Relaxed surfaces of NbTe5 (Cmcm)

Miller indices refer to the conventional cell with roughly a = 3.8 Å, b = 15.0 Å, c = 14.0 Å. A slab's termination, or an adsorbate's site, needn't be the most stable one. Unless it was free, the lattice is the bulk crystal's, which may come from another functional.

A (010) slab (2 Nb and 10 Te atoms), relaxed in RPBE:
12
Lattice="3.7756 0 0 0 14.001 0 0 0 19.5077" pbc="T T F"
Te 0 9.125 7.296
Te 0 11.877 7.296
Te 1.888 3.5 8.299
Te 0 0.946 9.049
Te 0 6.055 9.049
Nb 1.888 10.501 9.031
Nb 0 3.5 10.477
Te 1.888 7.946 10.458
Te 1.888 13.055 10.458
Te 0 10.501 11.209
Te 1.888 2.124 12.212
Te 1.888 4.876 12.212

A (010) slab with N added as an adsorbate (1 N, 4 Nb and 20 Te atoms), relaxed in RPBE with the first 12 atoms held:
25
Lattice="7.5512 0 0 0 14.001 0 0 0 19.5077" pbc="T T F"
Te 0 9.125 6.046
Te 3.776 9.125 6.046
Te 0 11.877 6.046
Te 3.776 11.877 6.046
Te 1.888 3.5 7.049
Te 5.663 3.5 7.049
Te 0 0.946 7.799
Te 3.776 0.946 7.799
Te 0 6.055 7.799
Te 3.776 6.055 7.799
Nb 1.888 10.501 7.781
Nb 5.663 10.501 7.781
Te 5.652 13.056 9.146
Te 1.888 7.931 9.186
Te 5.67 7.909 9.188
Te 1.878 13.056 9.207
Nb 7.311 3.464 9.329
Nb 4.028 3.554 9.431
N 5.718 4.593 10.023
Te 0.006 10.506 9.958
Te 3.774 10.464 9.957
Te 1.917 2.162 10.925
Te 1.739 4.911 10.867
Te 5.766 1.609 11.131
Te 5.269 4.259 12.01

A (010) slab with N added as an adsorbate (1 N, 4 Nb and 20 Te atoms), relaxed in RPBE with the first 12 atoms held:
25
Lattice="7.5512 0 0 0 14.001 0 0 0 19.5077" pbc="T T F"
Te 0 9.125 6.046
Te 3.776 9.125 6.046
Te 0 11.877 6.046
Te 3.776 11.877 6.046
Te 1.888 3.5 7.049
Te 5.663 3.5 7.049
Te 0 0.946 7.799
Te 3.776 0.946 7.799
Te 0 6.055 7.799
Te 3.776 6.055 7.799
Nb 1.888 10.501 7.781
Nb 5.663 10.501 7.781
Te 1.908 7.984 9.15
Te 5.675 7.944 9.201
Te 1.909 13.024 9.151
Te 5.674 13.068 9.203
Nb 0.078 3.501 9.283
Nb 3.626 3.5 9.386
Te 3.781 10.511 9.958
Te 7.545 10.502 9.957
Te 1.801 1.897 10.905
Te 5.675 2.128 10.94
Te 5.677 4.879 10.935
Te 1.805 5.106 10.902
N 3.027 3.5 11.495

A (010) slab (4 Nb and 20 Te atoms), relaxed in RPBE with the first 12 atoms held:
24
Lattice="7.5512 0 0 0 14.001 0 0 0 19.5077" pbc="T T F"
Te 0 9.125 6.046
Te 3.776 9.125 6.046
Te 0 11.877 6.046
Te 3.776 11.877 6.046
Te 1.888 3.5 7.049
Te 5.663 3.5 7.049
Te 0 0.946 7.799
Te 3.776 0.946 7.799
Te 0 6.055 7.799
Te 3.776 6.055 7.799
Nb 1.888 10.501 7.781
Nb 5.663 10.501 7.781
Nb 3.819 3.5 9.233
Nb 7.508 3.5 9.233
Te 1.888 7.932 9.193
Te 5.663 7.931 9.193
Te 1.888 13.069 9.193
Te 5.663 13.07 9.193
Te 0.001 10.501 9.957
Te 3.774 10.501 9.957
Te 1.888 2.128 10.94
Te 1.888 4.872 10.94
Te 5.663 2.124 11.001
Te 5.663 4.875 11.002

A (010) slab with O added as an adsorbate (4 Nb, 1 O and 20 Te atoms), relaxed in RPBE with the first 12 atoms held:
25
Lattice="7.5512 0 0 0 14.001 0 0 0 19.5077" pbc="T T F"
Te 0 9.125 6.046
Te 3.776 9.125 6.046
Te 0 11.877 6.046
Te 3.776 11.877 6.046
Te 1.888 3.5 7.049
Te 5.663 3.5 7.049
Te 0 0.946 7.799
Te 3.776 0.946 7.799
Te 0 6.055 7.799
Te 3.776 6.055 7.799
Nb 1.888 10.501 7.781
Nb 5.663 10.501 7.781
Te 1.882 7.921 9.187
Te 5.67 7.921 9.188
Te 1.888 13.074 9.173
Te 5.663 13.073 9.173
Nb 0.002 3.446 9.333
Nb 3.775 3.461 9.329
Te 0 10.526 9.957
Te 3.775 10.513 9.96
O 0.002 2.277 10.689
Te 1.926 4.913 10.93
Te 5.627 4.912 10.929
Te 2.434 2.042 11.574
Te 5.119 2.041 11.574

A (010) slab with O added as an adsorbate (4 Nb, 1 O and 20 Te atoms), relaxed in RPBE with the first 12 atoms held:
25
Lattice="7.5512 0 0 0 14.001 0 0 0 19.5077" pbc="T T F"
Te 0 9.125 6.046
Te 3.776 9.125 6.046
Te 0 11.877 6.046
Te 3.776 11.877 6.046
Te 1.888 3.5 7.049
Te 5.663 3.5 7.049
Te 0 0.946 7.799
Te 3.776 0.946 7.799
Te 0 6.055 7.799
Te 3.776 6.055 7.799
Nb 1.888 10.501 7.781
Nb 5.663 10.501 7.781
Te 5.664 7.943 9.195
Te 1.888 7.962 9.169
Te 1.888 13.04 9.169
Te 5.664 13.059 9.194
Nb 0.173 3.5 9.278
Nb 3.608 3.501 9.275
Te 3.782 10.502 9.958
Te 7.544 10.502 9.958
Te 5.666 2.153 10.911
Te 5.666 4.849 10.911
Te 1.892 2.02 11.034
Te 1.892 4.984 11.035
O 1.903 3.501 12.479

A (010) slab with CO added as an adsorbate (1 C, 4 Nb, 1 O and 20 Te atoms), relaxed in RPBE with the first 12 atoms held:
26
Lattice="7.5512 0 0 0 14.001 0 0 0 19.5077" pbc="T T F"
Te 0 9.125 6.046
Te 3.776 9.125 6.046
Te 0 11.877 6.046
Te 3.776 11.877 6.046
Te 1.888 3.5 7.049
Te 5.663 3.5 7.049
Te 0 0.946 7.799
Te 3.776 0.946 7.799
Te 0 6.055 7.799
Te 3.776 6.055 7.799
Nb 1.888 10.501 7.781
Nb 5.663 10.501 7.781
Nb 0.019 3.5 9.232
Nb 3.757 3.5 9.231
Te 1.888 7.931 9.194
Te 5.663 7.932 9.194
Te 1.888 13.07 9.194
Te 5.663 13.07 9.194
Te 0 10.501 9.958
Te 3.776 10.501 9.958
Te 1.888 2.124 10.981
Te 5.663 2.126 10.956
Te 1.888 4.877 10.981
Te 5.663 4.875 10.955
O 5.943 8.74 14.336
C 6.71 7.98 14.701

A (010) slab with H added as an adsorbate (1 H, 4 Nb and 20 Te atoms), relaxed in RPBE with the first 12 atoms held:
25
Lattice="7.5512 0 0 0 14.001 0 0 0 19.5077" pbc="T T F"
Te 0 9.125 6.046
Te 3.776 9.125 6.046
Te 0 11.877 6.046
Te 3.776 11.877 6.046
Te 1.888 3.5 7.049
Te 5.663 3.5 7.049
Te 0 0.946 7.799
Te 3.776 0.946 7.799
Te 0 6.055 7.799
Te 3.776 6.055 7.799
Nb 1.888 10.501 7.781
Nb 5.663 10.501 7.781
Te 5.667 7.985 9.145
Te 1.891 7.941 9.192
Te 1.89 13.066 9.206
Te 5.665 13.062 9.193
Nb 3.916 3.498 9.291
Nb 7.411 3.498 9.292
Te 0.005 10.505 9.96
Te 3.773 10.504 9.96
Te 5.662 1.921 10.867
Te 1.89 2.129 10.925
Te 1.886 4.851 10.916
Te 5.664 5.099 10.99
H 5.674 4.341 12.524

A (010) slab with H added as an adsorbate (1 H, 4 Nb and 20 Te atoms), relaxed in RPBE with the first 12 atoms held:
25
Lattice="7.5512 0 0 0 14.001 0 0 0 19.5077" pbc="T T F"
Te 0 9.125 6.046
Te 3.776 9.125 6.046
Te 0 11.877 6.046
Te 3.776 11.877 6.046
Te 1.888 3.5 7.049
Te 5.663 3.5 7.049
Te 0 0.946 7.799
Te 3.776 0.946 7.799
Te 0 6.055 7.799
Te 3.776 6.055 7.799
Nb 1.888 10.501 7.781
Nb 5.663 10.501 7.781
Nb 3.611 3.5 9.249
Te 1.886 7.92 9.195
Te 5.655 7.933 9.205
Te 1.886 13.081 9.195
Te 5.655 13.068 9.205
Nb 0.093 3.5 9.346
Te 3.783 10.501 9.959
Te 7.548 10.501 9.957
Te 5.583 2.109 10.857
Te 5.583 4.892 10.857
Te 2 2.062 11.052
H 0.126 3.5 11.065
Te 2 4.938 11.052

A (010) slab with C added as an adsorbate (1 C, 4 Nb and 20 Te atoms), relaxed in RPBE with the first 12 atoms held:
25
Lattice="7.5512 0 0 0 14.001 0 0 0 19.5077" pbc="T T F"
Te 0 9.125 6.046
Te 3.776 9.125 6.046
Te 0 11.877 6.046
Te 3.776 11.877 6.046
Te 1.888 3.5 7.049
Te 5.663 3.5 7.049
Te 0 0.946 7.799
Te 3.776 0.946 7.799
Te 0 6.055 7.799
Te 3.776 6.055 7.799
Nb 1.888 10.501 7.781
Nb 5.663 10.501 7.781
Te 1.903 7.972 9.133
Te 1.902 13.029 9.134
Te 5.676 7.936 9.192
Te 5.676 13.065 9.192
Nb 0.143 3.5 9.317
Nb 3.607 3.501 9.395
Te 3.783 10.501 9.957
Te 7.545 10.5 9.955
Te 5.698 2.137 10.932
Te 5.696 4.861 10.935
Te 1.809 5.127 10.948
Te 1.812 1.878 10.95
C 3.097 3.504 11.58

A (010) slab with C added as an adsorbate (1 C, 4 Nb and 20 Te atoms), relaxed in RPBE with the first 12 atoms held:
25
Lattice="7.5512 0 0 0 14.001 0 0 0 19.5077" pbc="T T F"
Te 0 9.125 6.046
Te 3.776 9.125 6.046
Te 0 11.877 6.046
Te 3.776 11.877 6.046
Te 1.888 3.5 7.049
Te 5.663 3.5 7.049
Te 0 0.946 7.799
Te 3.776 0.946 7.799
Te 0 6.055 7.799
Te 3.776 6.055 7.799
Nb 1.888 10.501 7.781
Nb 5.663 10.501 7.781
Te 5.663 7.9 9.141
Nb 3.835 3.511 9.224
Nb 7.491 3.511 9.224
Te 1.888 7.848 9.21
Te 5.663 13.088 9.19
Te 1.888 12.981 9.269
C 1.888 10.903 9.909
Te 3.915 10.279 10.258
Te 7.412 10.279 10.258
Te 1.888 2.136 10.911
Te 1.888 4.877 10.939
Te 5.663 2.124 10.992
Te 5.663 4.867 11.03

A (010) slab with C added as an adsorbate (1 C, 4 Nb and 20 Te atoms), relaxed in RPBE with the first 12 atoms held:
25
Lattice="7.5512 0 0 0 14.001 0 0 0 19.5077" pbc="T T F"
Te 0 9.125 6.046
Te 3.776 9.125 6.046
Te 0 11.877 6.046
Te 3.776 11.877 6.046
Te 1.888 3.5 7.049
Te 5.663 3.5 7.049
Te 0 0.946 7.799
Te 3.776 0.946 7.799
Te 0 6.055 7.799
Te 3.776 6.055 7.799
Nb 1.888 10.501 7.781
Nb 5.663 10.501 7.781
Te 1.885 7.936 9.183
Te 5.666 7.936 9.183
Te 1.886 13.065 9.183
Te 5.666 13.065 9.183
Nb 0 3.501 9.334
Nb 3.776 3.5 9.332
Te 0 10.501 9.958
Te 3.776 10.5 9.955
Te 1.907 2.007 10.929
Te 5.644 2.007 10.929
Te 1.908 4.994 10.928
Te 5.644 4.994 10.928
C 0 3.502 11.503

A (010) slab with OH added as an adsorbate (1 H, 4 Nb, 1 O and 20 Te atoms), relaxed in RPBE with the first 12 atoms held:
26
Lattice="7.5512 0 0 0 14.001 0 0 0 19.5077" pbc="T T F"
Te 0 9.125 6.046
Te 3.776 9.125 6.046
Te 0 11.877 6.046
Te 3.776 11.877 6.046
Te 1.888 3.5 7.049
Te 5.663 3.5 7.049
Te 0 0.946 7.799
Te 3.776 0.946 7.799
Te 0 6.055 7.799
Te 3.776 6.055 7.799
Nb 1.888 10.501 7.781
Nb 5.663 10.501 7.781
Te 5.69 13.045 9.143
Nb 7.497 3.529 9.221
Te 1.888 7.943 9.193
Te 5.656 7.957 9.17
Te 1.902 13.059 9.189
Nb 3.807 3.467 9.29
Te 0 10.509 9.953
Te 3.778 10.535 9.954
Te 5.738 4.924 10.889
Te 1.763 2.135 10.951
Te 1.898 4.86 10.961
Te 5.379 2.089 11.267
O 4.262 0.294 11.77
H 4.648 13.968 12.602

A (010) slab with OH added as an adsorbate (1 H, 4 Nb, 1 O and 20 Te atoms), relaxed in RPBE with the first 12 atoms held:
26
Lattice="7.5512 0 0 0 14.001 0 0 0 19.5077" pbc="T T F"
Te 0 9.125 6.046
Te 3.776 9.125 6.046
Te 0 11.877 6.046
Te 3.776 11.877 6.046
Te 1.888 3.5 7.049
Te 5.663 3.5 7.049
Te 0 0.946 7.799
Te 3.776 0.946 7.799
Te 0 6.055 7.799
Te 3.776 6.055 7.799
Nb 1.888 10.501 7.781
Nb 5.663 10.501 7.781
Nb 0 3.499 9.23
Nb 3.774 3.498 9.23
Te 1.883 7.933 9.188
Te 5.662 7.92 9.164
Te 5.673 13.077 9.194
Te 1.884 13.072 9.506
Te 3.805 10.435 9.942
Te 7.516 10.422 9.946
Te 1.886 2.087 10.928
Te 5.663 2.109 10.941
Te 1.887 4.862 10.975
Te 5.662 4.859 10.974
O 1.698 12.385 11.543
H 2.555 12.574 11.967

A (010) slab (4 Nb and 20 Te atoms), relaxed in r2SCAN+rVV10:
24
Lattice="3.8222 0 0 0 13.8528 0 0 0 26.9239" pbc="T T F"
Te 0 9.038 7.406
Te 0 11.741 7.406
Te 1.911 3.463 8.435
Nb 1.911 10.39 9.123
Te 0 0.938 9.163
Te 0 5.989 9.163
Te 1.911 7.858 10.529
Te 1.911 12.921 10.529
Nb 0 3.463 10.565
Te 0 10.39 11.248
Te 1.911 2.105 12.275
Te 1.911 4.821 12.275
Te 1.911 9.032 14.649
Te 1.911 11.747 14.649
Te 0 3.463 15.676
Te 1.911 0.932 16.395
Te 1.911 5.995 16.395
Nb 0 10.39 16.359
Nb 1.911 3.463 17.801
Te 0 7.864 17.761
Te 0 12.915 17.761
Te 1.911 10.39 18.489
Te 0 2.112 19.518
Te 0 4.815 19.518

A (041) slab (6 Nb and 30 Te atoms), relaxed in r2SCAN+rVV10:
36
Lattice="3.8222 0 0 1.9111 28.635 0 0 0 28.966" pbc="T T F"
Te 1.911 26.62 7.994
Te 3.822 0.953 8.14
Nb 3.822 28.078 9.546
Te 1.911 2.216 10.367
Te 3.822 20.956 10.441
Te 1.911 23.65 10.355
Te 1.911 15.389 10.952
Te 3.822 25.735 11.244
Te 1.911 12.771 11.611
Te 1.911 28.215 11.701
Te 1.911 18.763 11.908
Nb 1.911 21.618 12.464
Nb 3.822 14.5 12.951
Te 3.822 17.309 13.691
Te 3.822 23.407 13.697
Te 3.822 7.529 13.953
Te 1.911 10.191 14.06
Te 1.911 1.742 14.474
Te 3.822 20.804 14.492
Te 3.822 12.355 14.906
Te 1.911 15.017 15.013
Te 1.911 5.238 15.275
Te 3.822 27.774 15.269
Nb 1.911 8.046 16.015
Nb 3.822 0.929 16.502
Te 3.822 3.783 17.058
Te 1.911 22.967 17.265
Te 3.822 9.775 17.355
Te 3.822 25.446 17.722
Te 3.822 7.158 18.014
Te 1.911 1.59 18.525
Te 3.822 20.33 18.599
Te 1.911 27.532 18.611
Nb 3.822 23.103 19.42
Te 1.911 21.593 20.826
Te 1.911 24.561 20.972

A (021) slab (4 Nb and 20 Te atoms), relaxed in r2SCAN+rVV10 with the first 8 atoms held:
24
Lattice="3.8222 0 0 1.9111 15.6289 0 0 0 27.3957" pbc="T T F"
Nb 3.822 4.963 11.706
Te 3.822 7.858 11.787
Te 3.822 11.379 11.959
Te 1.911 5.949 13.592
Te 1.911 1.097 13.804
Te 3.822 3.376 14.128
Te 1.911 14.154 14.34
Te 3.822 8.723 15.973
Te 1.911 13.512 7.503
Te 3.822 10.984 7.891
Te 1.911 0.027 8.042
Te 1.911 5.374 9.567
Te 1.911 8.925 9.726
Nb 1.911 11.846 9.861
Te 3.822 13.855 10.66
Te 1.911 2.967 10.802
Te 3.822 12.181 16.161
Nb 3.822 15.124 16.237
Te 3.822 1.497 17.141
Nb 1.911 8.19 17.992
Te 3.822 6.133 18.079
Te 1.911 11.151 18.167
Te 1.911 14.68 18.345
Te 3.822 9.28 19.856
